Relaxed point defects in Tl2ZnF8 (C2/m)

Each is one defect in a periodic cell, named by the atoms that it adds and removes. Nearby atoms may have rearranged, and its site needn't be the most stable one. Unless it was free, the lattice is the bulk crystal's, which may come from another functional.

One F vacancy (F63Tl16Zn8, charge +1), loosely relaxed in r2SCAN:
87
Lattice="7.7472 -6.9279 4.6117 -7.7472 -6.9279 -4.6117 10.5355 0 -4.6182" pbc="T T T"
Zn 2.796 -6.922 -9.206
F 1.239 -6.905 -8.084
F 3.578 -8.187 -7.703
F 3.594 -5.662 -7.714
Tl -0.745 -6.926 -7.44
Tl 4.94 -6.926 -6.354
F 0.559 -8.231 -5.869
F 0.545 -5.617 -5.855
F 7.53 -10.307 -5.775
F 7.53 -3.562 -5.773
F 4.942 -8.993 -5.713
F -2.172 -6.926 -5.748
F 4.939 -4.859 -5.711
F 6.988 -6.923 -5.461
Zn 6.004 -10.395 -4.6
Zn 1.252 -6.925 -4.552
Zn 6.005 -3.455 -4.598
F 4.93 -6.929 -3.778
F 0.399 -10.332 -3.681
F 0.4 -3.522 -3.679
F 2.44 -8.228 -3.609
F 2.44 -5.624 -3.609
F 4.418 -10.42 -3.491
F 9.545 -10.374 -3.518
F 9.058 -6.916 -3.462
F 9.544 -3.486 -3.517
F 4.418 -3.433 -3.489
F 6.978 -11.716 -3.393
F 6.932 -9.066 -3.386
F -2.21 -9.013 -3.413
F 11.587 -8.267 -3.428
F -4.192 -6.926 -3.433
F -0.242 -6.948 -3.407
F 11.592 -5.584 -3.432
F -2.202 -4.841 -3.419
F 6.926 -4.785 -3.379
F 6.987 -2.135 -3.398
Tl 7.041 -6.926 -2.878
Tl 2.434 -10.389 -2.83
Tl 2.434 -3.462 -2.829
Tl 11.566 -10.376 -2.717
Tl 11.565 -3.476 -2.717
Tl -2.178 -6.925 -2.626
Tl 3.556 -6.927 -1.954
Tl -1.047 -10.378 -1.93
Tl -1.047 -3.469 -1.928
Tl 8.1 -10.385 -1.798
Tl 12.688 -6.925 -1.821
Tl 8.102 -3.468 -1.795
F 3.596 -11.742 -1.285
F 3.555 -9.053 -1.257
F 3.555 -4.799 -1.256
F 3.598 -2.11 -1.287
F 12.813 -9.087 -1.249
F -0.964 -8.278 -1.167
F 8.134 -8.25 -1.232
F 1.586 -6.923 -1.236
F 5.572 -6.925 -1.198
F -0.953 -5.573 -1.177
F 8.128 -5.601 -1.224
F 12.812 -4.764 -1.25
F 0.986 -10.397 -1.123
F 6.123 -10.447 -1.111
F 10.713 -6.918 -1.136
F 0.985 -3.445 -1.121
F 6.125 -3.389 -1.109
F 10.158 -10.354 -0.958
F 14.723 -6.923 -0.959
F 10.159 -3.498 -0.956
Zn 4.521 -10.424 -0.02
Zn 0.069 -6.926 -0.014
Zn 9.092 -6.926 -0.047
Zn 4.521 -3.43 -0.021
F 12.707 -6.928 0.91
F 2.944 -10.656 1.093
F 3.598 -6.929 1.086
F 2.941 -3.192 1.09
F 5.478 -9.064 1.205
F 10.048 -8.251 1.186
F 7.562 -6.938 1.159
F 10.042 -5.602 1.192
F 5.482 -4.79 1.199
Tl 5.611 -6.925 1.913
Tl 11.269 -6.926 2.659
F 6.78 -8.283 3.424
F 6.793 -5.567 3.413
F 9.406 -6.936 3.68

One F vacancy (F63Tl16Zn8, charge -1), loosely relaxed in r2SCAN:
87
Lattice="7.7472 -6.9279 4.6117 -7.7472 -6.9279 -4.6117 10.5355 0 -4.6182" pbc="T T T"
Zn 2.853 -6.932 -9.189
F 1.237 -6.928 -8.133
F 3.851 -8.239 -7.959
F 3.851 -5.62 -7.961
Tl -0.714 -6.927 -7.315
Tl 4.788 -6.927 -6.179
F 7.502 -10.454 -5.752
F 4.957 -9.109 -5.754
F 0.362 -8.275 -5.767
F 2.718 -6.933 -5.828
F 0.367 -5.579 -5.772
F 4.954 -4.746 -5.754
F 7.504 -3.401 -5.752
F -2.231 -6.924 -5.658
F 6.883 -6.926 -5.564
Zn 5.953 -10.465 -4.609
Zn 5.954 -3.39 -4.61
Zn 1.335 -6.925 -4.52
F 4.904 -6.931 -3.678
F 0.4 -10.37 -3.577
F 9.534 -10.423 -3.619
F 0.403 -3.492 -3.58
F 9.534 -3.437 -3.615
F 4.405 -10.502 -3.456
F 11.54 -8.27 -3.459
F 9.02 -6.93 -3.467
F 11.542 -5.587 -3.459
F 4.405 -3.352 -3.458
F 6.961 -11.755 -3.406
F -2.243 -9.081 -3.397
F 6.91 -9.073 -3.434
F 2.419 -8.275 -3.413
F -0.148 -6.92 -3.382
F 2.425 -5.578 -3.415
F -2.248 -4.779 -3.397
F 6.91 -4.783 -3.436
F 6.962 -2.101 -3.405
Tl 7.004 -6.927 -2.866
Tl 11.578 -10.395 -2.787
Tl 11.578 -3.463 -2.783
Tl 2.427 -10.394 -2.735
Tl -2.203 -6.93 -2.73
Tl 2.428 -3.46 -2.733
Tl 8.104 -10.394 -1.87
Tl 12.703 -6.928 -1.926
Tl 8.104 -3.46 -1.868
Tl -1.042 -10.397 -1.837
Tl 3.541 -6.928 -1.829
Tl -1.042 -3.463 -1.842
F 8.149 -8.267 -1.251
F 8.152 -5.588 -1.252
F 3.574 -11.764 -1.2
F 3.61 -9.062 -1.203
F 12.735 -9.026 -1.242
F -0.986 -8.298 -1.161
F 1.547 -6.927 -1.183
F 10.724 -6.927 -1.171
F -0.987 -5.558 -1.158
F 3.607 -4.793 -1.202
F 12.732 -4.83 -1.24
F 3.579 -2.091 -1.199
F 6.125 -10.409 -1.148
F 5.598 -6.924 -1.114
F 14.739 -6.925 -1.081
F 6.124 -3.455 -1.148
F 1.015 -10.392 -0.99
F 10.139 -10.386 -1.046
F 1.014 -3.457 -0.992
F 10.137 -3.462 -1.041
Zn 9.135 -6.928 -0.091
Zn 4.577 -10.389 -0.01
Zn 0.011 -6.928 -0.024
Zn 4.578 -3.469 -0.008
F 3.616 -6.931 0.947
F 12.768 -6.93 0.934
F 3.034 -10.416 1.141
F 7.631 -6.93 1.12
F 3.033 -3.441 1.141
F 5.573 -9.038 1.192
F 10.089 -8.267 1.151
F 10.089 -5.589 1.151
F 5.571 -4.821 1.196
Tl 5.659 -6.929 1.861
Tl 11.288 -6.927 2.578
F 6.85 -8.26 3.404
F 6.856 -5.6 3.404
F 9.417 -6.932 3.57

One Zn vacancy (F64Tl16Zn7, charge -2), loosely relaxed in r2SCAN:
87
Lattice="7.7472 -6.9279 4.6117 -7.7472 -6.9279 -4.6117 10.5355 0 -4.6182" pbc="T T T"
F 1.17 -6.896 -8.047
Tl -0.757 -6.927 -7.485
Tl 4.827 -6.929 -6.851
F 4.971 -8.993 -5.909
F 6.872 -6.927 -5.931
F 4.977 -4.858 -5.918
F 7.479 -10.267 -5.768
F 0.38 -8.312 -5.816
F 0.364 -5.54 -5.796
F 7.477 -3.61 -5.766
F -2.112 -6.928 -5.686
F 3.009 -6.903 -5.733
Zn 1.391 -6.927 -4.717
Zn 5.916 -10.276 -4.649
Zn 5.914 -3.58 -4.646
F -4.092 -6.933 -3.865
F 9.512 -10.29 -3.666
F 9.508 -3.582 -3.659
F 11.581 -12.406 -3.558
F 5.011 -6.932 -3.592
F 8.922 -6.912 -3.55
F 0.411 -10.422 -3.519
F 4.367 -10.175 -3.503
F -2.154 -9.083 -3.455
F -0.127 -6.95 -3.497
F -2.155 -4.775 -3.46
F 4.361 -3.7 -3.505
F 0.41 -3.429 -3.512
F 11.546 -1.448 -3.533
F 6.826 -11.628 -3.389
F 6.966 -8.991 -3.431
F 2.316 -8.268 -3.432
F 11.48 -8.251 -3.357
F 2.299 -5.587 -3.414
F 11.499 -5.605 -3.373
F 6.956 -4.864 -3.421
F 6.832 -2.226 -3.395
Tl 11.585 -10.398 -2.824
Tl -2.113 -6.927 -2.846
Tl 11.582 -3.463 -2.822
Tl 2.435 -10.386 -2.693
Tl 2.433 -3.464 -2.687
Tl 7.013 -6.929 -2.635
Tl 3.524 -6.926 -1.983
Tl 8.103 -10.391 -1.93
Tl 8.101 -3.47 -1.924
Tl -1.045 -10.393 -1.795
Tl 12.649 -6.929 -1.772
Tl -1.048 -3.458 -1.792
F -0.944 -5.604 -1.26
F 3.701 -11.63 -1.22
F 12.688 -9.08 -1.155
F 3.582 -8.991 -1.197
F -0.963 -8.25 -1.245
F 8.236 -8.268 -1.202
F 8.222 -5.588 -1.187
F 3.569 -4.865 -1.185
F 12.691 -4.773 -1.163
F 3.711 -2.228 -1.229
F -1.011 -12.407 -1.082
F 10.126 -10.426 -1.104
F 6.175 -10.159 -1.112
F 1.615 -6.946 -1.066
F 10.664 -6.905 -1.119
F 6.17 -3.684 -1.113
F 10.125 -3.434 -1.098
F -1.042 -1.449 -1.059
F 1.028 -10.273 -0.958
F 5.525 -6.923 -1.026
F 1.025 -3.566 -0.95
F 14.627 -6.923 -0.751
Zn 4.622 -10.276 0.03
Zn 0.001 -6.928 0
Zn 4.62 -3.58 0.032
Zn 9.145 -6.929 0.099
F 3.059 -10.239 1.15
F 7.527 -6.948 1.116
F 12.648 -6.927 1.072
F 10.172 -8.315 1.179
F 10.155 -5.544 1.201
F 3.058 -3.585 1.151
F 5.562 -8.997 1.3
F 3.665 -6.93 1.314
F 5.564 -4.862 1.294
Tl 5.71 -6.927 2.236
Tl 11.292 -6.928 2.869
F 9.365 -6.961 3.432

One Tl vacancy (F64Tl15Zn8, charge -3), relaxed in r2SCAN:
87
Lattice="7.7472 -6.9279 4.6117 -7.7472 -6.9279 -4.6117 10.5355 0 -4.6182" pbc="T T T"
Zn 2.928 -6.925 -9.003
F 1.179 -6.918 -8.169
Tl -0.788 -6.927 -7.451
F 5.08 -9.164 -5.846
F 0.333 -8.292 -5.844
F 2.79 -6.912 -5.835
F 0.324 -5.561 -5.837
F 5.078 -4.691 -5.844
F 7.613 -10.578 -5.727
F -2.104 -6.93 -5.695
F 7.61 -3.286 -5.727
F 7.166 -6.924 -5.443
Zn 6.003 -10.385 -4.652
Zn 1.345 -6.926 -4.687
Zn 6.001 -3.47 -4.65
F -3.997 -6.928 -3.937
F 11.561 -12.28 -3.708
F 0.36 -10.437 -3.716
F 4.918 -6.929 -3.663
F 0.358 -3.417 -3.714
F 11.552 -1.571 -3.696
F -0.303 -6.932 -3.523
F 6.927 -11.718 -3.4
F 4.468 -10.443 -3.449
F 9.553 -10.368 -3.411
F 6.975 -9.101 -3.413
F 2.247 -8.269 -3.379
F 11.448 -8.303 -3.351
F 9.06 -6.919 -3.42
F 2.241 -5.585 -3.372
F 11.456 -5.555 -3.356
F 6.969 -4.753 -3.407
F -2.281 -4.746 -3.351
F 9.553 -3.496 -3.412
F 4.466 -3.409 -3.448
F 6.931 -2.136 -3.403
F -2.282 -9.108 -3.347
Tl 7.001 -6.927 -3.014
Tl 2.455 -10.4 -2.886
Tl 2.453 -3.452 -2.884
Tl -2.276 -6.926 -2.656
Tl 11.615 -10.479 -2.586
Tl 11.616 -3.379 -2.587
Tl 3.56 -6.926 -1.956
Tl -1.004 -10.401 -1.937
Tl 12.632 -6.928 -1.926
Tl -1.006 -3.451 -1.935
Tl 8.082 -10.372 -1.77
Tl 8.083 -3.483 -1.769
F 3.642 -9.03 -1.304
F 8.164 -8.247 -1.251
F 3.642 -4.823 -1.302
F 3.534 -11.665 -1.187
F 1.024 -10.283 -1.189
F -0.936 -8.292 -1.202
F 5.634 -6.926 -1.194
F -0.929 -5.562 -1.207
F 8.161 -5.606 -1.246
F 1.023 -3.562 -1.186
F 3.532 -2.187 -1.187
F 6.087 -10.415 -1.094
F 12.712 -8.963 -1.114
F 10.696 -6.922 -1.082
F 12.712 -4.892 -1.115
F 6.088 -3.429 -1.094
F 1.663 -6.934 -1.024
F 14.662 -6.926 -0.927
F 10.128 -10.361 -0.83
F 10.13 -3.49 -0.83
Zn 4.503 -10.347 0.015
Zn 0.028 -6.928 -0.007
Zn 9.112 -6.928 0.004
Zn 4.504 -3.502 0.015
F 2.998 -10.022 1.146
F 3.643 -6.929 1.099
F 7.526 -6.931 1.088
F 12.612 -6.926 1.102
F 2.999 -3.83 1.146
F 5.593 -8.994 1.187
F 10.086 -8.25 1.239
F 10.082 -5.604 1.244
F 5.594 -4.86 1.182
Tl 5.64 -6.926 2.036
Tl 11.273 -6.926 2.949
F 6.827 -8.275 3.437
F 9.229 -6.935 3.396
F 6.835 -5.578 3.43

One interstitial F atom (F65Tl16Zn8, charge +1), loosely relaxed in r2SCAN:
89
Lattice="7.7472 -6.9279 4.6117 -7.7472 -6.9279 -4.6117 10.5355 0 -4.6182" pbc="T T T"
F 3.783 -8.247 -8.14
F 1.423 -6.781 -8.02
Tl -0.72 -6.935 -7.397
Tl 5.026 -6.929 -6.807
F 2.441 -6.822 -6.474
F 4.976 -8.967 -5.916
F 4.948 -4.89 -5.914
F 7.519 -10.382 -5.75
F 0.423 -8.24 -5.82
F -2.153 -6.941 -5.753
F 7.512 -3.585 -5.75
F 6.896 -6.914 -5.67
F 0.338 -5.602 -5.746
F 3.409 -6.925 -5.124
Zn 5.962 -10.325 -4.63
Zn 5.958 -3.536 -4.627
Zn 1.291 -6.924 -4.484
Zn 10.47 -6.929 -4.492
F -4.027 -6.929 -3.764
F 11.622 -12.536 -3.604
F 0.409 -10.436 -3.573
F 9.551 -10.441 -3.601
F 9.543 -3.46 -3.595
F 0.403 -3.403 -3.554
F 4.387 -10.247 -3.53
F 4.383 -3.58 -3.532
F 7.002 -2.089 -3.462
F 6.952 -11.764 -3.419
F -2.169 -9.04 -3.369
F 6.949 -9.031 -3.408
F 11.511 -8.272 -3.365
F -0.223 -7.023 -3.382
F 4.873 -6.944 -3.369
F 8.891 -6.892 -3.402
F 11.523 -5.593 -3.364
F -2.118 -4.824 -3.409
F 6.908 -4.826 -3.365
F 2.258 -8.259 -3.296
F 2.238 -5.589 -3.297
Tl 11.598 -10.388 -2.8
Tl 11.592 -3.48 -2.789
Tl 2.441 -10.396 -2.736
Tl 2.435 -3.454 -2.73
Tl -2.132 -6.92 -2.613
Tl 6.935 -6.936 -2.631
Tl -1.041 -10.378 -1.856
Tl 8.109 -10.393 -1.866
Tl 8.111 -3.48 -1.86
Tl 12.68 -6.929 -1.761
Tl -1.045 -3.462 -1.839
Tl 3.443 -6.932 -1.654
F 3.655 -11.742 -1.288
F 3.65 -2.124 -1.288
F 6.139 -10.371 -1.164
F 12.788 -9.099 -1.229
F 8.126 -8.275 -1.164
F 10.672 -6.912 -1.178
F 3.59 -4.787 -1.158
F 12.766 -4.758 -1.213
F 6.148 -3.375 -1.16
F 10.139 -10.436 -1.071
F 3.574 -9.074 -1.142
F -1.031 -8.281 -1.082
F 1.447 -6.916 -1.074
F 14.752 -6.911 -1.061
F -0.994 -5.581 -1.121
F 8.093 -5.585 -1.127
F 10.141 -3.44 -1.059
F 0.987 -10.399 -1.006
F 0.982 -3.439 -0.99
F 5.531 -6.938 -0.84
Zn 4.605 -10.444 0.004
Zn 9.135 -6.932 0.004
Zn 4.598 -3.408 -0.002
F 12.767 -6.939 0.862
F 3.51 -6.928 1.018
F 3.03 -10.555 1.114
F 10.197 -8.287 1.112
F 3.013 -3.308 1.102
F 5.503 -9.075 1.232
F 7.621 -6.985 1.216
F 10.163 -5.58 1.151
F 5.53 -4.784 1.182
Tl 5.588 -6.924 1.742
Tl 11.348 -6.932 2.619
F 6.689 -8.265 3.446
F 9.395 -7.022 3.364
F 6.747 -5.592 3.374
Zn 7.82 -6.926 4.397

One interstitial F atom (F65Tl16Zn8, charge -1), loosely relaxed in r2SCAN:
89
Lattice="7.7472 -6.9279 4.6117 -7.7472 -6.9279 -4.6117 10.5355 0 -4.6182" pbc="T T T"
F 1.231 -6.78 -8.154
F 3.749 -8.235 -8.008
F 3.767 -5.573 -8.03
Tl -0.704 -6.948 -7.353
Tl 4.888 -6.952 -6.49
F 7.583 -10.372 -5.767
F 4.994 -9.065 -5.85
F 0.432 -8.235 -5.835
F 0.424 -5.572 -5.825
F 4.985 -4.827 -5.773
F 7.442 -3.528 -5.756
F -2.211 -6.906 -5.719
F 2.952 -6.766 -5.695
F 2.442 -9.934 -5.471
F 6.899 -6.943 -5.534
Zn 5.974 -10.412 -4.707
Zn 1.379 -6.904 -4.572
Zn 10.522 -6.934 -4.503
Zn 5.95 -3.481 -4.533
F 9.485 -2.995 -3.777
F 0.401 -10.413 -3.705
F 9.588 -10.396 -3.613
F 11.815 -5.669 -3.593
F 6.957 -11.756 -3.477
F 4.483 -10.502 -3.484
F 8.922 -7.272 -3.455
F -4.142 -6.917 -3.508
F -0.244 -6.895 -3.51
F 4.344 -3.472 -3.47
F 6.839 -9.069 -3.396
F -2.194 -9.015 -3.402
F 11.589 -8.33 -3.449
F 2.375 -8.194 -3.363
F 4.908 -6.873 -3.423
F 6.989 -4.825 -3.394
F 0.342 -3.449 -3.425
F 6.926 -2.136 -3.379
F 2.305 -5.579 -3.288
F -2.199 -4.812 -3.302
Tl 2.473 -10.355 -2.92
Tl 11.459 -3.515 -2.81
Tl 11.593 -10.408 -2.671
Tl 6.96 -6.937 -2.717
Tl 2.386 -3.46 -2.682
Tl -2.146 -6.91 -2.614
F 9.837 -4.955 -2.331
Tl 8.083 -10.405 -1.96
Tl -0.992 -10.387 -1.93
Tl 12.72 -6.941 -1.916
Tl 8.218 -3.513 -1.827
Tl 3.473 -6.942 -1.687
Tl -1.08 -3.426 -1.695
F 3.577 -11.742 -1.303
F 3.662 -9.113 -1.264
F 1.053 -10.37 -1.187
F 12.818 -9.068 -1.219
F -0.969 -8.283 -1.193
F 8.08 -8.33 -1.174
F 10.755 -7.255 -1.173
F 1.443 -7.046 -1.184
F 14.77 -6.873 -1.209
F 3.619 -4.782 -1.159
F 12.692 -4.826 -1.246
F 3.602 -2.087 -1.224
F 6.172 -10.538 -1.085
F 6.2 -3.398 -1.128
F 10.088 -10.389 -1.02
F 7.874 -5.668 -1.045
F -1.019 -5.584 -1.037
F 5.55 -7.005 -0.892
F 0.994 -3.484 -0.907
Zn 9.156 -6.937 -0.123
Zn 4.572 -10.47 -0.004
Zn 4.572 -3.392 -0.003
F 3.594 -7.019 0.879
F 12.781 -6.942 0.913
F 10.156 -5.586 1.035
F 2.971 -10.503 1.076
F 2.944 -3.382 1.121
F 5.499 -9.113 1.24
F 10.113 -8.287 1.182
F 7.702 -7.026 1.175
F 5.516 -4.782 1.161
Tl 5.671 -6.943 1.676
Tl 11.288 -6.907 2.606
F 6.773 -8.19 3.346
F 6.836 -5.577 3.285
F 9.387 -6.916 3.505
Zn 7.763 -6.904 4.565

One interstitial Zn atom (F64Tl16Zn9, charge +2), loosely relaxed in r2SCAN:
89
Lattice="7.7472 -6.9279 4.6117 -7.7472 -6.9279 -4.6117 10.5355 0 -4.6182" pbc="T T T"
F 3.788 -8.168 -8.07
F 1.238 -6.958 -8.048
F 3.831 -5.533 -8.01
Tl -0.763 -6.859 -7.428
Tl 4.946 -6.861 -6.415
F 5.003 -9.06 -5.949
F 7.551 -10.419 -5.808
F 0.393 -8.172 -5.772
F 2.941 -6.939 -5.806
F 0.36 -5.536 -5.842
F 5.024 -4.745 -5.796
F 7.002 -6.895 -5.661
F 7.504 -3.369 -5.678
F -2.172 -6.937 -5.63
Zn 5.958 -10.408 -4.732
Zn 10.543 -13.739 -4.587
Zn 1.39 -6.814 -4.646
Zn 5.97 -3.474 -4.507
F 0.434 -10.386 -3.801
F 4.938 -6.939 -3.816
F 4.427 -10.344 -3.554
F 9.585 -10.347 -3.604
F -4.183 -6.953 -3.595
F 6.92 -11.677 -3.451
F -2.139 -9.076 -3.543
F 6.971 -9.032 -3.532
F 2.345 -8.278 -3.488
F 9.037 -6.861 -3.549
F 2.399 -5.558 -3.461
F 9.5 -3.732 -3.482
F -0.131 -6.907 -3.437
F 11.454 -5.584 -3.42
F -2.25 -4.766 -3.396
F 7.027 -4.843 -3.39
F 4.381 -3.515 -3.425
F 0.422 -3.424 -3.43
F 11.474 -8.183 -3.315
F 6.909 -2.133 -3.27
Tl 11.678 -3.313 -2.99
Tl 6.941 -6.962 -2.905
Tl 2.474 -10.412 -2.805
Tl -2.138 -6.922 -2.848
Tl 11.58 -10.355 -2.684
Tl 2.434 -3.489 -2.621
Zn 9.838 -5.516 -2.324
Tl -1.04 -10.42 -2.002
Tl 3.551 -6.951 -2.029
Tl 8.097 -10.355 -1.941
Tl -1.08 -3.484 -1.811
Tl 12.736 -6.965 -1.733
Tl 7.998 -3.315 -1.635
F 3.602 -9.033 -1.276
F -1.049 -8.315 -1.275
F 8.196 -8.183 -1.312
F 12.659 -4.844 -1.254
F 3.625 -11.693 -1.206
F 0.971 -10.34 -1.19
F 5.56 -6.921 -1.209
F -0.944 -5.62 -1.225
F 8.228 -5.586 -1.221
F 3.531 -4.869 -1.188
F 6.025 -3.762 -1.222
F 10.178 -3.734 -1.15
F 6.173 -10.239 -1.115
F 12.692 -9.029 -1.085
F 1.657 -6.877 -1.139
F 10.64 -6.851 -1.084
F 3.555 -2.145 -1.096
F -0.939 -1.347 -1.14
F 10.093 -10.342 -1.02
F 14.736 -6.94 -0.815
F 0.962 -3.451 -0.819
Zn 0.062 -7.121 -0.194
Zn 4.57 -10.315 -0.002
Zn 4.574 -3.547 -0.008
Zn 9.076 -7.12 0.178
F 12.677 -6.895 1.04
F 2.969 -10.208 1.111
F 7.484 -6.848 1.124
F 3.586 -6.931 1.193
F 10.085 -5.622 1.218
F 5.592 -4.87 1.195
F 3.126 -3.707 1.217
F 5.558 -9.033 1.258
F 10.185 -8.315 1.26
Tl 5.595 -6.955 2.024
Tl 11.278 -6.917 2.835
F 9.273 -6.918 3.431
F 6.743 -5.556 3.461

Zn in place of one Tl atom (F64Tl15Zn9, charge -1), loosely relaxed in r2SCAN:
88
Lattice="7.7472 -6.9279 4.6117 -7.7472 -6.9279 -4.6117 10.5355 0 -4.6182" pbc="T T T"
Zn 2.837 -6.928 -9.191
F 1.247 -6.933 -8.078
F 3.862 -8.238 -8.04
F 3.865 -5.62 -8.044
Tl -0.757 -6.929 -7.441
Zn 4.887 -6.931 -6.597
F 6.778 -6.93 -6.013
F 5.056 -9 -5.915
F 0.454 -8.269 -5.884
F 0.459 -5.591 -5.887
F 5.062 -4.859 -5.925
F 7.552 -10.502 -5.731
F 3.164 -6.926 -5.719
F 7.551 -3.343 -5.731
F -2.076 -6.923 -5.625
Zn 5.96 -10.286 -4.654
Zn 1.481 -6.93 -4.733
Zn 5.959 -3.575 -4.657
Zn 10.476 -6.929 -4.595
F -4.148 -6.934 -3.921
F 9.579 -10.454 -3.581
F 0.398 -10.419 -3.599
F -0.178 -6.926 -3.578
F 0.397 -3.447 -3.599
F 9.58 -3.41 -3.584
F 4.41 -10.242 -3.5
F 4.995 -6.931 -3.484
F 8.884 -6.931 -3.504
F 4.409 -3.641 -3.503
F 6.872 -11.7 -3.396
F -2.215 -9.113 -3.431
F 6.998 -9.02 -3.416
F 2.307 -8.263 -3.41
F 2.304 -5.598 -3.406
F 7.004 -4.84 -3.425
F -2.228 -4.746 -3.42
F 6.864 -2.161 -3.39
F 11.413 -8.29 -3.344
F 11.42 -5.568 -3.35
Tl -2.184 -6.93 -2.893
Tl 2.444 -10.391 -2.783
Tl 2.444 -3.467 -2.786
Tl 11.618 -10.461 -2.708
Tl 11.616 -3.398 -2.707
Tl 6.978 -6.928 -2.602
Tl -1.027 -10.383 -1.861
Tl 8.109 -10.392 -1.889
Tl 3.481 -6.928 -1.885
Tl -1.027 -3.476 -1.859
Tl 8.109 -3.467 -1.892
Tl 12.608 -6.93 -1.836
F 3.631 -11.664 -1.209
F 3.585 -9.028 -1.235
F -1.011 -8.251 -1.248
F 8.184 -8.278 -1.15
F -1.007 -5.606 -1.248
F 8.189 -5.581 -1.155
F 3.571 -4.83 -1.227
F 3.645 -2.194 -1.222
F 6.152 -10.3 -1.129
F 12.696 -9.053 -1.141
F 1.541 -6.939 -1.063
F 10.647 -6.924 -1.106
F 12.7 -4.806 -1.147
F 6.152 -3.587 -1.133
F 1.008 -10.381 -1.045
F 10.125 -10.398 -0.999
F 1.01 -3.468 -1.047
F 10.124 -3.456 -1.001
F 5.502 -6.925 -0.921
F 14.654 -6.93 -0.928
Zn 4.574 -10.32 0.002
Zn 4.575 -3.538 -0.001
Zn 9.147 -6.929 0.102
F 3.012 -10.143 1.126
F 3.549 -6.932 1.123
F 7.524 -6.923 1.132
F 12.658 -6.93 1.115
F 3.015 -3.692 1.128
F 5.585 -9.018 1.222
F 5.577 -4.841 1.228
F 10.158 -8.263 1.254
F 10.158 -5.597 1.259
Tl 5.584 -6.93 1.961
Tl 11.305 -6.928 2.934
F 6.778 -8.271 3.448
F 9.249 -6.935 3.38
F 6.778 -5.586 3.452
